Relaxed structures from a DFT study of F on C's site at the C core of the basal 90° Shockley partial in SiC (P63mc)

They can include metastable forms and reference structures, such as a clean host or a free molecule. Learned potentials proposed many of the starting structures, and made any amorphous part.

The defect in the dipole's cell (C447FSi448, charge +1), relaxed in r2SCAN:
896
Lattice="19.5527 -20.1928 -1.5565 17.7566 20.1928 1.5522 0 0 12.3107" pbc="T T T"
C 8.89 -5.519 -0.059
Si 10.658 -5.171 -0.103
C 17.581 -17.965 -0.012
Si 19.372 -17.342 -0.005
C 19.456 -15.449 -0.008
Si 15.941 -14.798 -0.012
Si 21.244 -14.822 -0.008
C 15.972 -12.907 -0.014
C 21.284 -12.92 -0.012
Si 14.208 -12.283 -0.016
Si 19.513 -12.288 -0.013
Si 24.852 -12.305 -0.017
C 14.206 -10.407 -0.02
C 19.52 -10.395 -0.015
C 24.865 -10.395 -0.013
Si 12.432 -9.81 -0.019
Si 17.743 -9.767 -0.017
Si 23.083 -9.753 -0.013
Si 28.433 -9.756 -0.014
C 12.412 -7.932 -0.03
C 17.718 -7.873 -0.019
C 23.074 -7.843 -0.013
C 28.442 -7.828 -0.008
Si 8.872 -7.393 -0.036
Si 14.172 -7.29 -0.023
Si 19.489 -7.24 -0.016
Si 24.857 -7.196 -0.01
Si 30.235 -7.202 -0.015
C 14.121 -5.405 -0.023
C 19.431 -5.35 -0.014
C 24.827 -5.284 -0.005
C 30.261 -5.286 -0.019
Si 5.412 -4.812 -0.012
Si 15.869 -4.747 -0.017
Si 21.198 -4.705 -0.013
Si 32.083 -4.688 -0.009
Si 26.617 -4.617 0.031
C 5.502 -2.926 0
C 15.742 -2.856 -0.005
C 21.078 -2.81 -0.014
C 32.165 -2.783 -0.014
Si 9.028 -2.287 0.023
Si 3.797 -2.236 0.021
Si 13.954 -2.245 0.001
Si 19.259 -2.196 -0.01
Si 24.639 -2.116 0.01
Si 30.376 -2.108 -0.028
C 13.775 -0.362 0.026
C 19.051 -0.312 -0.006
C 36.015 -0.303 -0.003
C 26.561 -2.683 0.091
C 4.061 -0.344 0.081
Si 5.934 0.248 0.136
Si 11.992 0.24 0.103
Si 27.169 0.535 0.37
Si 9.408 0.262 1.242
C 8.051 -3.05 1.43
Si 25.077 0.533 1.402
C 8.961 2.121 1.43
C 20.234 -17.98 1.537
C 22.121 -15.464 1.533
C 16.808 -15.433 1.527
Si 18.585 -14.809 1.528
Si 23.92 -14.847 1.527
C 13.326 -12.886 1.524
C 18.624 -12.912 1.526
C 23.954 -12.936 1.524
Si 16.857 -12.283 1.524
Si 22.178 -12.293 1.527
C 11.548 -10.417 1.52
C 16.859 -10.398 1.521
C 22.19 -10.392 1.526
C 27.539 -10.404 1.525
Si 9.771 -9.822 1.523
Si 15.085 -9.78 1.519
Si 20.408 -9.761 1.524
Si 25.76 -9.751 1.526
C 9.761 -7.952 1.511
C 15.06 -7.893 1.513
C 20.389 -7.861 1.523
C 25.761 -7.829 1.528
Si 11.525 -7.347 1.514
Si 16.823 -7.256 1.519
Si 22.166 -7.224 1.526
Si 27.549 -7.185 1.535
C 6.259 -5.464 1.522
C 11.486 -5.437 1.49
C 16.764 -5.369 1.52
C 22.115 -5.329 1.527
C 27.556 -5.266 1.547
Si 8.025 -4.89 1.48
Si 13.222 -4.761 1.501
Si 18.521 -4.724 1.524
Si 23.89 -4.675 1.531
Si 29.385 -4.654 1.534
C 13.047 -2.872 1.496
C 18.397 -2.831 1.527
C 23.771 -2.781 1.533
C 29.455 -2.758 1.534
Si 16.594 -2.212 1.532
Si 21.934 -2.174 1.529
Si 33.12 -2.173 1.53
C 21.689 -0.292 1.527
C 33.364 -0.281 1.502
Si 19.891 0.33 1.537
Si 35.165 0.336 1.527
Si 29.927 0.393 1.524
C 19.723 2.221 1.54
Si 10.755 2.774 1.529
Si 16.153 2.827 1.545
Si 21.468 2.865 1.538
Si 31.859 2.891 1.544
C 5.249 4.701 1.541
C 10.689 4.671 1.536
C 16.067 4.716 1.543
C 21.395 4.749 1.544
C 31.922 4.777 1.542
Si 7.055 5.316 1.515
Si 12.471 5.326 1.543
Si 17.838 5.358 1.543
Si 23.146 5.401 1.55
Si 28.426 5.452 1.546
C 7.077 7.235 1.53
C 12.444 7.233 1.543
C 17.798 7.252 1.544
C 23.118 7.281 1.546
C 28.426 7.318 1.538
Si 10.655 7.861 1.541
Si 16.014 7.874 1.544
Si 21.341 7.886 1.544
Si 26.649 7.906 1.546
C 10.658 9.777 1.544
C 16.008 9.768 1.546
C 21.329 9.765 1.543
C 26.642 9.77 1.536
Si 14.23 10.406 1.546
Si 19.558 10.397 1.545
Si 24.863 10.371 1.54
C 24.861 12.243 1.537
C 14.253 12.312 1.549
C 19.575 12.288 1.548
Si 16.042 12.932 1.55
Si 21.348 12.898 1.546
C 2.894 -2.87 1.551
Si 6.357 -2.36 1.554
Si 11.214 -2.19 1.557
Si 27.661 -2.093 1.607
C 1.349 -0.316 1.557
C 11.152 -0.316 1.646
C 16.385 -0.327 1.554
Si 3.154 0.305 1.576
Si 14.568 0.293 1.584
C 3.355 2.196 1.558
C 14.377 2.184 1.551
C 30.084 2.287 1.558
C 24.909 2.385 1.55
Si 5.181 2.802 1.553
Si 26.662 2.987 1.601
C 26.664 4.844 1.572
C 16.099 14.826 1.553
C 21.396 14.781 1.55
Si 17.895 15.451 1.555
C 18.01 17.347 1.561
Si 16.26 17.995 1.556
C 28.156 -0.24 1.737
C 6.746 -0.526 1.774
C 8.277 -0.527 2.482
C 12.414 -7.921 3.044
Si 14.17 -7.278 3.045
C 8.875 -5.486 3.029
C 14.113 -5.395 3.036
Si 10.597 -4.81 3.042
Si 8.779 -2.358 2.965
Si 24.68 -2.119 3.042
C 24.407 -0.237 2.999
C 30.822 -0.249 3.015
Si 22.552 0.36 3.046
Si 7.937 2.734 2.987
C 7.953 4.651 3.034
C 17.577 -17.965 3.068
Si 19.368 -17.341 3.073
C 19.454 -15.448 3.069
Si 15.95 -14.784 3.066
Si 21.242 -14.821 3.069
C 15.977 -12.897 3.064
C 21.282 -12.919 3.066
Si 14.208 -12.281 3.063
Si 19.511 -12.288 3.065
Si 24.854 -12.307 3.061
C 14.205 -10.404 3.058
C 19.519 -10.395 3.063
C 24.866 -10.396 3.064
Si 12.431 -9.8 3.055
Si 17.742 -9.767 3.06
Si 23.084 -9.754 3.064
Si 28.433 -9.755 3.066
C 17.717 -7.873 3.057
C 23.075 -7.843 3.065
C 28.442 -7.827 3.075
Si 8.878 -7.349 3.051
Si 19.488 -7.241 3.061
Si 24.858 -7.197 3.067
Si 30.235 -7.202 3.077
C 19.429 -5.351 3.062
C 24.829 -5.287 3.067
C 30.263 -5.287 3.086
Si 5.406 -4.821 3.076
Si 15.86 -4.74 3.052
Si 21.196 -4.707 3.065
Si 32.09 -4.695 3.077
Si 26.621 -4.619 3.075
C 5.488 -2.942 3.097
C 10.54 -2.922 3.105
C 15.731 -2.848 3.055
C 21.072 -2.815 3.065
C 32.185 -2.801 3.081
C 26.569 -2.687 3.078
Si 3.779 -2.246 3.095
Si 13.925 -2.237 3.053
Si 19.256 -2.197 3.066
Si 30.414 -2.112 3.071
C 13.692 -0.354 3.14
C 3.974 -0.349 3.12
C 19.041 -0.314 3.068
C 36.005 -0.302 3.079
Si 0.506 0.322 3.099
Si 17.245 0.315 3.081
Si 32.566 0.359 3.053
C 6.069 2.135 3.077
C 11.668 2.157 3.11
C 17.068 2.207 3.08
C 22.352 2.246 3.079
C 32.712 2.254 3.077
C 27.527 2.375 3.148
Si 2.488 2.833 3.099
Si 13.457 2.801 3.096
Si 18.824 2.845 3.077
Si 24.069 2.927 3.1
Si 34.487 2.869 3.078
Si 29.277 2.995 3.092
C 13.381 4.694 3.083
C 18.74 4.732 3.08
C 24.029 4.799 3.1
C 29.3 4.848 3.081
Si 9.758 5.29 3.071
Si 15.16 5.344 3.084
Si 20.5 5.374 3.082
Si 25.781 5.44 3.106
Si 31.071 5.432 3.08
C 9.758 7.215 3.079
C 15.124 7.245 3.084
C 20.463 7.263 3.083
C 25.768 7.307 3.089
Si 7.977 7.87 3.073
Si 13.334 7.867 3.084
Si 18.683 7.88 3.083
Si 23.992 7.898 3.085
Si 29.31 7.909 3.078
C 13.333 9.772 3.085
C 18.673 9.766 3.084
C 23.982 9.767 3.08
Si 11.554 10.424 3.084
Si 16.899 10.402 3.085
Si 22.209 10.387 3.083
C 11.569 12.347 3.087
C 16.921 12.299 3.087
C 22.216 12.268 3.084
Si 18.701 12.919 3.088
Si 23.985 12.861 3.08
Si 13.368 12.954 3.087
C 18.757 14.809 3.092
C 13.414 14.853 3.088
Si 20.541 15.428 3.092
Si 15.224 15.469 3.091
C 15.332 17.367 3.093
Si 18.914 17.98 3.101
Si 5.764 0.244 3.159
Si 11.831 0.267 3.223
Si 27.876 0.562 3.443
Si 8.337 0.223 4.311
C 8.037 -3.009 4.54
Si 29.971 0.538 4.473
C 8.796 2.089 4.513
C 20.233 -17.978 4.612
Si 22.038 -17.358 4.617
C 22.12 -15.463 4.608
C 16.806 -15.435 4.606
Si 18.585 -14.81 4.608
Si 23.919 -14.846 4.602
C 13.322 -12.892 4.602
C 18.623 -12.912 4.605
C 23.953 -12.936 4.6
Si 16.857 -12.282 4.603
Si 22.178 -12.293 4.603
C 11.549 -10.413 4.593
C 16.858 -10.397 4.6
C 22.19 -10.392 4.603
C 27.538 -10.405 4.602
Si 9.772 -9.816 4.596
Si 15.084 -9.776 4.594
Si 20.409 -9.76 4.601
Si 25.76 -9.75 4.604
C 9.765 -7.949 4.583
C 15.058 -7.888 4.586
C 20.391 -7.859 4.6
C 25.76 -7.827 4.607
Si 11.524 -7.324 4.577
Si 16.822 -7.255 4.593
Si 22.169 -7.221 4.603
Si 27.544 -7.175 4.613
C 6.255 -5.466 4.606
C 11.502 -5.457 4.556
C 16.762 -5.368 4.591
C 22.121 -5.324 4.603
C 27.534 -5.242 4.625
Si 8.012 -4.871 4.569
Si 13.241 -4.792 4.584
Si 18.52 -4.725 4.598
Si 23.901 -4.667 4.604
Si 29.339 -4.603 4.61
C 2.893 -2.865 4.636
C 13.168 -2.912 4.598
C 18.396 -2.832 4.6
C 23.804 -2.765 4.596
C 29.337 -2.629 4.606
Si 11.407 -2.35 4.633
Si 6.362 -2.296 4.634
Si 16.595 -2.215 4.598
Si 21.945 -2.172 4.598
Si 33.131 -2.174 4.612
C 1.363 -0.316 4.648
C 16.401 -0.329 4.618
C 21.689 -0.293 4.576
C 33.364 -0.282 4.608
Si 14.598 0.293 4.636
Si 19.889 0.328 4.597
Si 35.162 0.337 4.621
Si 25.117 0.385 4.598
C 3.369 2.19 4.642
C 14.398 2.186 4.625
C 19.717 2.22 4.615
C 24.956 2.284 4.631
C 30.142 2.389 4.621
Si 10.682 2.708 4.613
Si 5.201 2.787 4.637
Si 16.163 2.83 4.621
Si 21.461 2.864 4.616
Si 31.893 2.934 4.617
C 10.653 4.634 4.619
C 5.257 4.691 4.622
C 16.072 4.718 4.621
C 21.392 4.75 4.62
C 26.662 4.83 4.648
C 31.942 4.807 4.617
Si 7.062 5.303 4.595
Si 12.453 5.306 4.62
Si 17.841 5.359 4.62
Si 23.139 5.414 4.626
Si 28.425 5.442 4.629
C 7.08 7.228 4.609
C 12.436 7.223 4.621
C 17.8 7.253 4.622
C 23.113 7.289 4.624
C 28.425 7.311 4.619
Si 10.652 7.862 4.619
Si 16.015 7.875 4.622
Si 21.338 7.889 4.622
Si 26.65 7.907 4.624
C 10.658 9.778 4.621
C 16.008 9.768 4.624
C 21.327 9.766 4.622
C 26.642 9.769 4.614
Si 14.231 10.408 4.623
Si 19.556 10.396 4.624
Si 24.866 10.378 4.618
C 14.253 12.314 4.626
C 19.572 12.286 4.626
C 24.866 12.25 4.615
Si 16.042 12.932 4.627
Si 21.344 12.896 4.625
C 16.099 14.826 4.629
C 21.39 14.777 4.628
Si 17.894 15.452 4.632
C 18.009 17.35 4.64
Si 16.256 17.995 4.635
Si 27.378 -2.064 4.673
C 6.593 -0.4 4.7
Si 3.181 0.3 4.676
Si 26.668 2.969 4.675
C 26.892 -0.233 4.798
C 11.022 -0.522 4.852
C 9.481 -0.549 5.529
Si 8.969 -2.382 5.996
C 17.581 -17.965 6.143
Si 19.372 -17.342 6.15
C 19.456 -15.449 6.147
Si 15.94 -14.798 6.143
Si 21.244 -14.822 6.147
C 15.971 -12.906 6.141
C 21.284 -12.92 6.143
Si 14.207 -12.28 6.138
Si 19.513 -12.288 6.142
Si 24.852 -12.306 6.138
C 14.205 -10.404 6.133
C 19.52 -10.395 6.14
C 24.865 -10.395 6.142
Si 12.43 -9.8 6.129
Si 17.743 -9.766 6.137
Si 23.083 -9.753 6.142
Si 28.433 -9.756 6.141
C 12.413 -7.923 6.115
C 17.719 -7.872 6.132
C 23.074 -7.843 6.143
C 28.442 -7.828 6.147
Si 8.881 -7.359 6.12
Si 14.172 -7.287 6.125
Si 19.489 -7.24 6.137
Si 24.857 -7.196 6.145
Si 30.235 -7.202 6.14
C 8.89 -5.507 6.097
C 14.128 -5.407 6.123
C 19.431 -5.349 6.137
C 30.261 -5.286 6.136
Si 10.642 -4.891 6.116
Si 5.407 -4.813 6.146
Si 15.873 -4.748 6.132
Si 21.198 -4.705 6.14
Si 32.083 -4.688 6.146
C 10.647 -3.06 6.136
C 15.77 -2.857 6.143
C 21.078 -2.81 6.138
C 32.166 -2.783 6.142
Si 13.993 -2.25 6.137
Si 19.259 -2.197 6.14
Si 30.376 -2.108 6.128
C 19.051 -0.312 6.148
C 24.23 -0.261 6.102
C 30.644 -0.217 6.08
Si 22.487 0.35 6.126
Si 32.499 0.37 6.126
Si 7.951 2.731 6.101
C 7.958 4.65 6.133
C 24.826 -5.284 6.15
Si 26.617 -4.617 6.186
C 5.49 -2.926 6.163
C 26.561 -2.683 6.246
Si 3.79 -2.236 6.183
Si 24.638 -2.116 6.165
C 13.784 -0.363 6.178
C 4.059 -0.344 6.237
C 36.016 -0.303 6.154
Si 11.994 0.244 6.231
Si 0.503 0.323 6.174
Si 17.241 0.312 6.16
C 6.101 2.144 6.194
C 11.689 2.131 6.152
C 17.066 2.204 6.162
C 22.343 2.245 6.15
C 32.7 2.255 6.155
C 27.514 2.351 6.226
Si 13.467 2.803 6.156
Si 18.825 2.842 6.158
Si 24.064 2.932 6.153
Si 29.269 2.943 6.174
Si 34.483 2.866 6.159
C 13.382 4.694 6.159
C 18.74 4.729 6.16
C 24.026 4.801 6.158
C 29.294 4.816 6.166
Si 9.757 5.293 6.152
Si 15.161 5.344 6.158
Si 20.5 5.372 6.161
Si 25.781 5.438 6.179
Si 31.064 5.421 6.157
C 9.758 7.217 6.157
C 15.124 7.244 6.16
C 20.462 7.261 6.161
C 25.768 7.306 6.165
Si 7.977 7.87 6.151
Si 13.335 7.865 6.159
Si 18.683 7.879 6.162
Si 23.992 7.899 6.162
Si 29.31 7.913 6.153
C 13.335 9.769 6.161
C 18.672 9.766 6.163
C 23.983 9.767 6.158
Si 11.556 10.419 6.161
Si 16.899 10.401 6.163
Si 22.209 10.387 6.161
C 11.576 12.335 6.165
C 16.92 12.299 6.166
C 22.217 12.268 6.162
Si 18.7 12.919 6.166
Si 23.988 12.861 6.158
Si 13.371 12.951 6.167
C 13.42 14.85 6.17
C 18.756 14.81 6.17
Si 20.54 15.43 6.172
Si 15.228 15.467 6.17
C 15.34 17.365 6.175
Si 18.914 17.981 6.184
Si 5.934 0.248 6.29
Si 27.169 0.535 6.526
Si 9.404 0.212 7.368
Si 8.029 -4.878 7.618
C 8.079 -3.029 7.553
Si 11.407 -2.305 7.629
Si 25.077 0.532 7.557
C 8.967 2.099 7.579
C 20.234 -17.979 7.693
C 22.121 -15.464 7.688
C 16.808 -15.434 7.682
Si 18.586 -14.809 7.683
Si 23.919 -14.848 7.682
C 13.327 -12.887 7.678
C 18.625 -12.913 7.681
C 23.953 -12.936 7.679
Si 16.859 -12.285 7.678
Si 22.178 -12.293 7.682
C 11.548 -10.423 7.667
C 16.862 -10.4 7.675
C 22.19 -10.392 7.681
C 27.539 -10.405 7.68
Si 9.772 -9.817 7.674
Si 15.088 -9.784 7.671
Si 20.408 -9.761 7.679
Si 25.76 -9.751 7.681
C 9.766 -7.948 7.664
C 15.066 -7.898 7.662
C 20.388 -7.86 7.678
C 25.761 -7.829 7.684
Si 11.534 -7.345 7.658
Si 16.827 -7.259 7.671
Si 22.165 -7.224 7.681
Si 27.548 -7.185 7.69
C 6.261 -5.458 7.68
C 11.519 -5.481 7.652
C 16.771 -5.372 7.671
C 22.114 -5.329 7.682
C 27.556 -5.266 7.702
Si 13.248 -4.794 7.658
Si 18.526 -4.726 7.677
Si 23.889 -4.675 7.686
Si 29.385 -4.654 7.689
C 2.903 -2.87 7.718
C 13.173 -2.899 7.675
C 18.408 -2.833 7.682
C 23.77 -2.781 7.689
C 29.455 -2.758 7.689
Si 6.38 -2.356 7.704
Si 16.612 -2.216 7.683
Si 21.933 -2.175 7.684
Si 33.12 -2.173 7.685
C 11.159 -0.419 7.749
C 1.352 -0.316 7.714
C 16.39 -0.332 7.709
C 21.688 -0.293 7.683
C 33.364 -0.281 7.658
Si 3.157 0.304 7.734
Si 14.576 0.288 7.729
Si 19.891 0.328 7.692
Si 35.165 0.336 7.683
Si 29.927 0.393 7.679
C 3.356 2.195 7.714
C 14.381 2.179 7.708
C 19.722 2.22 7.695
C 30.084 2.286 7.713
C 24.909 2.385 7.705
Si 5.182 2.8 7.709
Si 10.749 2.764 7.677
Si 16.155 2.825 7.701
Si 21.468 2.864 7.694
Si 31.859 2.891 7.699
C 5.249 4.7 7.697
C 10.688 4.664 7.693
C 16.067 4.714 7.698
C 21.394 4.749 7.7
C 26.664 4.843 7.727
C 31.922 4.778 7.696
Si 7.055 5.314 7.67
Si 12.47 5.322 7.697
Si 17.838 5.357 7.698
Si 23.146 5.401 7.706
Si 28.425 5.452 7.7
C 7.077 7.234 7.686
C 12.444 7.23 7.699
C 17.798 7.252 7.7
C 23.117 7.281 7.702
C 28.425 7.317 7.691
Si 10.655 7.861 7.697
Si 16.013 7.873 7.7
Si 21.341 7.886 7.7
Si 26.65 7.909 7.7
C 10.658 9.777 7.7
C 16.008 9.767 7.702
C 21.329 9.764 7.7
C 26.643 9.772 7.69
Si 14.23 10.406 7.702
Si 19.558 10.396 7.701
Si 24.866 10.378 7.695
C 24.866 12.248 7.693
C 14.253 12.311 7.705
C 19.573 12.287 7.704
Si 16.042 12.932 7.706
Si 21.347 12.898 7.702
C 16.1 14.825 7.709
C 21.391 14.78 7.707
Si 17.895 15.451 7.712
C 18.012 17.347 7.722
Si 16.261 17.995 7.714
Si 27.66 -2.093 7.763
Si 26.662 2.987 7.756
C 6.756 -0.521 7.93
C 28.156 -0.24 7.892
C 8.291 -0.525 8.649
C 10.591 -2.953 9.139
Si 8.818 -2.351 9.094
Si 7.94 2.726 9.138
C 17.577 -17.965 9.223
Si 19.368 -17.341 9.228
C 19.454 -15.448 9.224
Si 15.952 -14.786 9.221
Si 21.242 -14.821 9.225
C 15.98 -12.902 9.219
C 21.283 -12.919 9.221
Si 14.213 -12.288 9.218
Si 19.512 -12.288 9.22
Si 24.854 -12.307 9.216
C 14.214 -10.416 9.212
C 19.52 -10.395 9.219
C 24.866 -10.396 9.22
Si 12.44 -9.825 9.199
Si 17.742 -9.769 9.216
Si 23.084 -9.754 9.22
Si 28.433 -9.756 9.221
C 12.434 -7.964 9.177
C 17.717 -7.874 9.213
C 23.074 -7.843 9.22
C 28.442 -7.828 9.23
Si 8.882 -7.348 9.199
Si 14.181 -7.3 9.197
Si 19.488 -7.241 9.217
Si 24.857 -7.197 9.222
Si 30.235 -7.203 9.232
C 8.885 -5.478 9.181
C 14.138 -5.418 9.192
C 19.429 -5.351 9.219
C 24.829 -5.287 9.222
C 30.263 -5.287 9.241
Si 10.631 -4.868 9.158
Si 5.419 -4.816 9.232
Si 15.88 -4.753 9.21
Si 21.196 -4.707 9.221
Si 32.089 -4.695 9.232
Si 26.62 -4.619 9.23
C 15.773 -2.858 9.223
C 21.073 -2.815 9.223
C 32.185 -2.801 9.237
C 26.569 -2.687 9.233
Si 14 -2.254 9.21
Si 19.258 -2.199 9.225
Si 24.679 -2.12 9.198
Si 30.413 -2.112 9.226
C 19.041 -0.315 9.225
C 36.005 -0.302 9.234
C 24.406 -0.238 9.155
C 30.821 -0.249 9.17
Si 17.246 0.312 9.238
Si 22.551 0.359 9.202
Si 32.565 0.359 9.208
C 6.072 2.133 9.233
C 17.068 2.204 9.237
C 22.352 2.246 9.235
C 32.712 2.254 9.232
Si 13.458 2.789 9.249
Si 18.825 2.844 9.233
Si 34.487 2.869 9.233
Si 29.277 2.995 9.247
C 7.954 4.646 9.188
C 13.376 4.683 9.239
C 18.739 4.731 9.236
C 29.3 4.848 9.235
Si 9.757 5.287 9.226
Si 15.158 5.339 9.239
Si 20.5 5.373 9.238
Si 31.071 5.431 9.234
C 9.758 7.213 9.234
C 15.122 7.241 9.239
C 20.462 7.262 9.239
C 25.768 7.307 9.243
Si 7.977 7.869 9.228
Si 13.333 7.865 9.239
Si 18.683 7.879 9.238
Si 23.993 7.9 9.24
Si 29.31 7.907 9.229
C 13.333 9.77 9.241
C 18.673 9.766 9.24
C 23.983 9.768 9.235
Si 11.554 10.424 9.239
Si 16.899 10.401 9.241
Si 22.21 10.389 9.238
C 11.57 12.346 9.242
C 16.921 12.299 9.244
C 22.219 12.27 9.24
Si 18.702 12.919 9.244
Si 23.99 12.866 9.232
Si 13.368 12.954 9.242
C 18.759 14.809 9.249
C 13.414 14.853 9.244
Si 15.224 15.469 9.247
C 15.332 17.367 9.249
C 5.535 -2.938 9.266
Si 3.807 -2.247 9.258
C 13.703 -0.374 9.294
C 3.984 -0.35 9.277
Si 5.773 0.242 9.317
Si 11.844 0.232 9.325
Si 0.507 0.322 9.255
C 11.661 2.118 9.255
C 27.527 2.375 9.303
Si 2.488 2.833 9.254
Si 24.069 2.927 9.255
C 24.029 4.799 9.255
Si 25.781 5.44 9.26
Si 20.544 15.429 9.25
Si 18.92 17.98 9.263
Si 27.876 0.562 9.598
Si 8.344 0.223 10.467
Si 11.495 -2.316 10.563
Si 29.971 0.538 10.628
C 11.552 -10.419 10.748
Si 9.77 -9.83 10.748
C 9.767 -7.963 10.734
C 15.059 -7.894 10.747
Si 11.551 -7.408 10.7
C 11.543 -5.559 10.669
Si 8.034 -4.849 10.721
Si 13.264 -4.835 10.729
C 13.178 -2.94 10.745
C 21.689 -0.293 10.732
C 8.797 2.088 10.671
Si 7.062 5.302 10.749
C 20.233 -17.978 10.766
Si 22.038 -17.357 10.772
C 22.12 -15.463 10.763
C 16.806 -15.436 10.761
Si 18.585 -14.81 10.763
Si 23.919 -14.845 10.757
C 13.324 -12.894 10.758
C 18.624 -12.913 10.76
C 23.953 -12.935 10.755
Si 16.859 -12.284 10.759
Si 22.178 -12.293 10.759
C 16.86 -10.399 10.756
C 22.19 -10.392 10.759
C 27.538 -10.406 10.757
Si 15.086 -9.782 10.752
Si 20.409 -9.76 10.757
Si 25.76 -9.75 10.759
C 20.39 -7.859 10.756
C 25.76 -7.827 10.762
Si 16.824 -7.259 10.752
Si 22.168 -7.221 10.759
Si 27.544 -7.176 10.769
C 6.275 -5.456 10.763
C 16.766 -5.371 10.755
C 22.121 -5.324 10.76
C 27.533 -5.242 10.781
Si 18.523 -4.726 10.758
Si 23.901 -4.668 10.76
Si 29.339 -4.603 10.765
C 8.158 -2.98 10.762
C 2.901 -2.864 10.789
C 18.4 -2.833 10.765
C 23.804 -2.765 10.752
C 29.337 -2.629 10.761
Si 6.43 -2.295 10.81
Si 16.602 -2.216 10.77
Si 21.945 -2.172 10.755
Si 33.13 -2.174 10.767
Si 27.378 -2.064 10.829
C 1.366 -0.316 10.802
C 16.4 -0.331 10.777
C 33.364 -0.282 10.764
Si 3.184 0.3 10.831
Si 14.597 0.291 10.798
Si 19.89 0.328 10.754
Si 35.162 0.337 10.775
Si 25.117 0.385 10.753
C 3.37 2.19 10.797
C 14.397 2.181 10.78
C 19.718 2.22 10.77
C 24.956 2.284 10.786
C 30.142 2.389 10.776
Si 10.679 2.696 10.765
Si 5.202 2.786 10.791
Si 16.163 2.828 10.776
Si 21.461 2.864 10.771
Si 31.893 2.933 10.773
Si 26.668 2.969 10.83
C 10.655 4.625 10.77
C 5.257 4.69 10.777
C 16.071 4.716 10.776
C 21.392 4.75 10.776
C 26.662 4.83 10.803
C 31.942 4.806 10.772
Si 12.452 5.302 10.775
Si 17.84 5.358 10.776
Si 23.139 5.414 10.781
Si 28.426 5.441 10.784
C 7.08 7.227 10.763
C 12.436 7.22 10.776
C 17.799 7.253 10.777
C 23.114 7.289 10.778
C 28.426 7.31 10.773
Si 10.652 7.861 10.773
Si 16.014 7.873 10.777
Si 21.339 7.889 10.778
Si 26.65 7.905 10.777
C 10.658 9.777 10.776
C 16.008 9.768 10.779
C 21.328 9.767 10.777
C 26.642 9.766 10.766
Si 14.231 10.408 10.778
Si 19.558 10.398 10.779
Si 24.868 10.379 10.772
C 14.253 12.314 10.781
C 19.575 12.288 10.782
C 24.87 12.253 10.769
Si 16.042 12.933 10.782
Si 21.349 12.899 10.78
C 16.099 14.827 10.785
C 21.399 14.782 10.786
Si 17.895 15.452 10.788
C 18.01 17.35 10.796
Si 16.257 17.995 10.79
C 6.609 -0.397 10.862
C 26.892 -0.233 10.953
C 11.016 -0.598 11.053
F 10.698 -3.503 11.642
C 9.494 -0.533 11.7
C 30.644 -0.217 12.235
C 24.23 -0.261 12.257
Si 0.502 0.323 12.328
Si 17.24 0.314 12.319
Si 22.487 0.35 12.282
Si 32.499 0.37 12.281
C 6.101 2.144 12.349
C 11.684 2.124 12.298
C 17.066 2.205 12.317
C 22.343 2.245 12.305
C 32.7 2.255 12.311
Si 7.948 2.737 12.256
Si 13.464 2.801 12.31
Si 18.825 2.842 12.313
Si 24.064 2.932 12.309
Si 29.268 2.943 12.33
Si 34.483 2.866 12.315
C 7.958 4.654 12.287
C 13.381 4.692 12.313
C 18.74 4.73 12.315
C 24.026 4.801 12.313
C 29.293 4.816 12.322
Si 9.759 5.292 12.305
Si 15.16 5.343 12.313
Si 20.5 5.372 12.315
Si 25.781 5.437 12.334
Si 31.064 5.419 12.313
C 9.759 7.216 12.311
C 15.124 7.243 12.315
C 20.463 7.262 12.316
C 25.768 7.306 12.32
Si 7.977 7.869 12.305
Si 13.335 7.865 12.313
Si 18.683 7.879 12.316
Si 23.992 7.898 12.317
Si 29.311 7.909 12.309
C 13.334 9.769 12.315
C 18.673 9.766 12.317
C 23.983 9.767 12.311
Si 11.556 10.419 12.316
Si 16.899 10.402 12.318
Si 22.211 10.389 12.315
C 11.575 12.335 12.32
C 16.921 12.3 12.32
C 22.222 12.272 12.317
Si 18.702 12.92 12.321
Si 23.994 12.867 12.309
Si 13.37 12.951 12.322
C 13.42 14.85 12.325
C 18.759 14.811 12.325
Si 20.544 15.431 12.327
Si 15.227 15.468 12.325
C 15.338 17.365 12.329
Si 18.92 17.981 12.337
C 27.514 2.352 12.381
